Relaxed surfaces of P4O3S6 (P21/m)

Miller indices refer to the conventional cell with roughly a = 6.7 Å, b = 12.5 Å, c = 7.3 Å, beta = 104.4°. A slab's termination, or an adsorbate's site, needn't be the most stable one. Unless it was free, the lattice is the bulk crystal's, which may come from another functional.

A (110) slab (12 O, 16 P and 24 S atoms), relaxed in r2SCAN+rVV10:
52
Lattice="7.0346 0 0 1.5359 13.7382 0 0 0 25.1974" pbc="T T F"
S 4.796 11.491 6.816
P 5.971 13.226 7.222
S 2.207 5.689 8.136
S 6.928 2.46 8.216
S 7.59 12.554 8.433
S 3.208 0.718 8.453
S 3.233 9.142 8.589
P 4.285 10.699 8.669
O 4.464 3.942 8.852
P 3.424 5.052 9.418
P 5.857 3.391 9.458
O 5.692 10.535 9.452
O 3.623 11.932 9.487
O 6.51 4.756 10.029
O 4.45 6.164 9.999
P 6.707 11.631 10.067
P 4.264 13.285 10.1
O 5.678 12.731 10.655
P 5.844 6.015 10.807
S 6.898 7.574 10.855
S 5.36 2.275 11.134
S 2.54 4.188 11.086
S 7.922 10.948 11.335
S 1.668 0.42 11.39
P 4.146 3.559 12.337
S 3.231 8.446 12.511
S 5.339 5.292 12.687
P 4.424 10.179 12.86
S 6.902 13.319 13.807
S 0.648 2.79 13.863
S 6.03 9.55 14.111
S 3.21 11.463 14.063
S 1.672 6.164 14.342
P 2.727 7.724 14.39
O 2.892 1.007 14.543
P 4.306 0.453 15.097
P 1.863 2.108 15.131
O 4.121 7.575 15.198
O 2.061 8.982 15.169
O 4.948 1.807 15.71
O 2.879 3.203 15.745
P 2.713 10.347 15.739
P 5.146 8.686 15.779
O 4.106 9.796 16.346
P 4.286 3.04 16.528
S 5.337 4.596 16.608
S 5.362 13.02 16.744
S 0.981 1.184 16.764
S 1.642 11.278 16.981
S 6.363 8.05 17.062
P 2.599 0.513 17.975
S 3.774 2.247 18.381

A (20-1) slab (24 O, 32 P and 48 S atoms), relaxed in r2SCAN+rVV10:
104
Lattice="12.1715 0 0 0 14.0598 0 0 0 28.9" pbc="T T F"
P 9.129 4.546 6.783
S 9.129 2.448 7.158
S 7.43 5.328 7.797
S 10.827 5.328 7.797
S 0.167 8.676 8.387
S 5.919 8.676 8.387
O 3.043 8.772 9.061
S 3.043 13.57 9.142
P 9.129 2.266 9.226
O 1.794 10.911 9.402
O 4.292 10.911 9.402
P 1.571 9.312 9.474
P 4.514 9.312 9.474
O 7.876 3.151 9.731
O 10.381 3.151 9.731
S 9.129 0.483 9.842
P 7.649 4.755 9.785
P 10.608 4.755 9.785
P 3.043 11.838 9.866
P 9.129 10.641 10.016
O 9.129 5.259 10.206
S 9.129 8.566 10.514
S 6.256 5.324 10.911
S 12.002 5.324 10.911
S 7.433 11.489 10.997
S 10.825 11.489 10.997
S 1.347 8.849 11.482
S 4.739 8.849 11.482
S 0.163 0.884 11.633
S 5.923 0.884 11.633
S 3.043 11.771 11.941
O 3.043 0.98 12.314
S 3.043 5.767 12.409
P 3.043 9.705 12.459
P 9.129 8.499 12.582
P 1.567 1.512 12.721
P 4.519 1.512 12.721
O 1.794 3.113 12.664
O 4.291 3.113 12.664
O 7.878 9.413 13.043
O 10.379 9.413 13.043
P 7.652 11.015 13.005
P 10.605 11.015 13.005
P 3.043 4.029 13.133
P 9.129 2.859 13.19
S 9.129 6.76 13.312
O 9.129 11.541 13.409
S 9.129 0.788 13.696
S 6.257 11.628 14.113
S 12 11.628 14.113
S 7.43 3.706 14.169
S 10.827 3.706 14.169
S 1.345 1.047 14.731
S 4.741 1.047 14.731
S 0.171 7.184 14.787
S 5.915 7.184 14.787
S 3.043 3.965 15.204
O 3.043 7.271 15.491
S 3.043 12.052 15.588
P 3.043 1.894 15.71
P 9.129 0.724 15.767
P 1.566 7.798 15.895
P 4.52 7.798 15.895
O 1.792 9.4 15.857
O 4.293 9.4 15.857
O 7.88 1.64 16.236
O 10.377 1.64 16.236
P 7.653 3.241 16.179
P 10.604 3.241 16.179
P 3.043 10.314 16.318
P 9.129 9.108 16.441
S 9.129 13.045 16.491
O 9.129 3.773 16.586
S 9.129 7.041 16.959
S 6.249 3.869 17.267
S 12.009 3.869 17.267
S 7.433 9.964 17.418
S 10.824 9.964 17.418
S 1.347 7.324 17.903
S 4.739 7.324 17.903
S 0.17 13.488 17.989
S 5.916 13.488 17.989
S 3.043 10.247 18.386
O 3.043 13.554 18.694
P 3.043 8.172 18.884
P 9.129 6.975 19.034
S 3.043 4.27 19.058
P 1.563 14.058 19.115
P 4.523 14.058 19.115
O 1.791 1.602 19.169
O 4.295 1.602 19.169
P 7.657 9.501 19.426
P 10.6 9.501 19.426
O 7.879 7.902 19.498
O 10.378 7.902 19.498
P 3.043 2.487 19.674
S 9.129 5.243 19.758
O 9.129 10.041 19.839
S 6.253 10.137 20.513
S 12.004 10.137 20.513
S 1.344 13.485 21.103
S 4.741 13.485 21.103
S 3.043 2.305 21.742
P 3.043 0.207 22.117
